Relaxed structures: F-43m CdTe(110) on Pnma GeSe(100)

3 cells of CdTe(110) on 5 of GeSe(100), with [1-10] along [001]; the film is strained by −1.0% and −3.3% in the plane and +2.5% along its normal. The learned potential PET-MAD placed the film on the substrate, for up to three pairs of terminations. DFT then relaxed up to 6 Å on each side of the interface, with the rest of the substrate held and the rest of the film rigid, and the same atoms of each slab alone.

The interface (30 Cd, 50 Ge, 50 Se and 30 Te atoms), relaxed in r2SCAN+rVV10:
160
Lattice="0 4.5711 0 -18.9272 0 0 0 0 64" pbc="T T F"
Ge -16.094 2.819 7.208
Ge -12.308 2.819 7.208
Ge -8.523 2.819 7.208
Ge -4.737 2.819 7.208
Ge -0.952 2.819 7.208
Se -17.984 4.536 7.42
Se -14.198 4.536 7.42
Se -10.413 4.536 7.42
Se -6.628 4.536 7.42
Se -2.842 4.536 7.42
Se -16.09 2.262 9.681
Se -12.305 2.262 9.681
Se -8.519 2.262 9.681
Se -4.734 2.262 9.681
Se -0.948 2.262 9.681
Ge -17.983 0.552 9.897
Ge -14.198 0.552 9.897
Ge -10.412 0.552 9.897
Ge -6.627 0.552 9.897
Ge -2.841 0.552 9.897
Ge -16.088 4.04 12.725
Ge -12.303 4.04 12.725
Ge -8.517 4.04 12.725
Ge -4.732 4.04 12.725
Ge -0.946 4.04 12.725
Se -17.981 2.337 12.993
Se -14.195 2.337 12.993
Se -10.41 2.337 12.993
Se -6.625 2.337 12.993
Se -2.839 2.337 12.993
Se -16.088 0.052 15.221
Se -12.303 0.052 15.221
Se -8.517 0.052 15.221
Se -4.732 0.052 15.221
Se -0.946 0.052 15.221
Ge -17.981 1.754 15.489
Ge -14.195 1.754 15.489
Ge -10.41 1.754 15.489
Ge -6.625 1.754 15.489
Ge -2.839 1.754 15.489
Ge -16.088 2.817 18.177
Ge -12.303 2.817 18.177
Ge -8.517 2.817 18.177
Ge -4.732 2.817 18.177
Ge -0.946 2.817 18.177
Se -17.981 4.519 18.445
Se -14.195 4.519 18.445
Se -10.41 4.519 18.445
Se -6.625 4.519 18.445
Se -2.839 4.519 18.445
Se -16.088 2.234 20.673
Se -12.303 2.234 20.673
Se -8.517 2.234 20.673
Se -4.732 2.234 20.673
Se -0.946 2.234 20.673
Ge -17.981 0.531 20.941
Ge -14.195 0.531 20.941
Ge -10.41 0.531 20.941
Ge -6.625 0.531 20.941
Ge -2.839 0.531 20.941
Ge -16.088 4.04 23.629
Ge -12.303 4.04 23.629
Ge -8.517 4.04 23.629
Ge -4.732 4.04 23.629
Ge -0.946 4.04 23.629
Se -17.981 2.337 23.897
Se -14.195 2.337 23.897
Se -10.41 2.337 23.897
Se -6.625 2.337 23.897
Se -2.839 2.337 23.897
Se -16.088 0.052 26.125
Se -12.303 0.052 26.125
Se -8.517 0.052 26.125
Se -4.732 0.052 26.125
Se -0.946 0.052 26.125
Ge -17.981 1.754 26.393
Ge -14.195 1.754 26.393
Ge -10.41 1.754 26.393
Ge -6.625 1.754 26.393
Ge -2.839 1.754 26.393
Ge -12.293 2.848 29.243
Ge -0.937 2.848 29.227
Ge -16.084 2.855 29.212
Ge -8.499 2.862 29.204
Ge -4.728 2.853 29.259
Se -2.835 4.569 29.328
Se -10.403 0.003 29.38
Se -6.609 0.01 29.443
Se -14.184 4.569 29.359
Se -17.976 0 29.453
Se -16.066 2.28 31.709
Se -8.515 2.291 31.694
Se -0.952 2.284 31.732
Ge -2.825 0.527 31.821
Se -12.293 2.283 31.762
Se -4.711 2.286 31.777
Ge -14.18 0.531 31.852
Ge -17.974 0.578 31.921
Ge -10.398 0.554 31.856
Ge -6.627 0.571 31.922
Te -8.934 0.585 35.067
Te -2.612 0.626 35.086
Te -15.262 0.708 35.092
Cd -4.015 2.912 35.725
Cd -10.304 2.871 35.77
Cd -16.633 2.997 35.775
Cd -7.655 0.626 37.562
Cd -13.962 0.658 37.571
Cd -1.349 0.666 37.581
Te -12.311 2.94 37.674
Te -5.996 2.913 37.664
Te -18.629 2.952 37.683
Te -15.421 0.653 40
Te -9.112 0.653 40
Te -2.803 0.653 40
Cd -17.046 2.938 40.001
Cd -10.737 2.938 40.001
Cd -4.428 2.938 40.001
Cd -13.892 0.653 42.367
Cd -7.583 0.653 42.367
Cd -1.274 0.653 42.367
Te -18.576 2.938 42.366
Te -12.267 2.938 42.366
Te -5.957 2.938 42.366
Te -15.421 0.653 44.733
Te -9.112 0.653 44.733
Te -2.803 0.653 44.733
Cd -17.046 2.938 44.733
Cd -10.737 2.938 44.733
Cd -4.428 2.938 44.733
Cd -13.892 0.653 47.1
Cd -7.583 0.653 47.1
Cd -1.274 0.653 47.1
Te -18.576 2.938 47.099
Te -12.267 2.938 47.099
Te -5.957 2.938 47.099
Te -15.421 0.653 49.465
Te -9.112 0.653 49.465
Te -2.803 0.653 49.465
Cd -17.046 2.938 49.466
Cd -10.737 2.938 49.466
Cd -4.428 2.938 49.466
Cd -13.892 0.653 51.833
Cd -7.583 0.653 51.833
Cd -1.274 0.653 51.833
Te -18.576 2.938 51.832
Te -12.267 2.938 51.832
Te -5.957 2.938 51.832
Te -15.487 0.67 54.13
Te -9.178 0.67 54.13
Te -2.869 0.67 54.13
Cd -17.132 2.957 54.289
Cd -10.823 2.957 54.289
Cd -4.514 2.957 54.289
Cd -13.42 0.672 55.958
Cd -7.111 0.672 55.958
Cd -0.802 0.672 55.958
Te -18.408 2.956 56.787
Te -12.099 2.956 56.787
Te -5.79 2.956 56.787

The strained slab of F-43m CdTe(110) alone (30 Cd and 30 Te atoms), relaxed in r2SCAN+rVV10:
60
Lattice="0 4.5711 0 -18.9272 0 0 0 0 35.84" pbc="T T F"
Te -15.257 0.647 7.05
Te -2.64 0.648 7.05
Te -8.949 0.647 7.05
Cd -16.574 2.934 7.878
Cd -10.266 2.934 7.877
Cd -3.957 2.934 7.877
Cd -13.981 0.648 9.544
Cd -7.673 0.648 9.544
Cd -1.364 0.648 9.544
Te -18.645 2.932 9.704
Te -12.335 2.932 9.704
Te -6.027 2.932 9.704
Te -15.42 0.629 12.004
Te -9.111 0.629 12.004
Te -2.802 0.629 12.004
Cd -17.046 2.915 12.005
Cd -10.737 2.915 12.005
Cd -4.428 2.915 12.005
Cd -13.891 0.629 14.371
Cd -7.582 0.629 14.371
Cd -1.273 0.629 14.371
Te -18.575 2.915 14.37
Te -12.266 2.915 14.37
Te -5.957 2.915 14.37
Te -15.42 0.629 16.736
Te -9.111 0.629 16.736
Te -2.802 0.629 16.736
Cd -17.046 2.915 16.737
Cd -10.737 2.915 16.737
Cd -4.428 2.915 16.737
Cd -13.891 0.629 19.104
Cd -7.582 0.629 19.104
Cd -1.273 0.629 19.104
Te -18.575 2.915 19.103
Te -12.266 2.915 19.103
Te -5.957 2.915 19.103
Te -15.42 0.629 21.469
Te -9.111 0.629 21.469
Te -2.802 0.629 21.469
Cd -17.046 2.915 21.47
Cd -10.737 2.915 21.47
Cd -4.428 2.915 21.47
Cd -13.891 0.629 23.836
Cd -7.582 0.629 23.836
Cd -1.273 0.629 23.836
Te -18.575 2.915 23.835
Te -12.266 2.915 23.835
Te -5.957 2.915 23.835
Te -15.487 0.647 26.134
Te -9.178 0.647 26.134
Te -2.869 0.647 26.134
Cd -17.131 2.933 26.293
Cd -10.822 2.933 26.293
Cd -4.513 2.933 26.293
Cd -13.419 0.649 27.961
Cd -7.11 0.649 27.961
Cd -0.801 0.649 27.961
Te -18.408 2.933 28.79
Te -12.099 2.933 28.79
Te -5.79 2.933 28.79
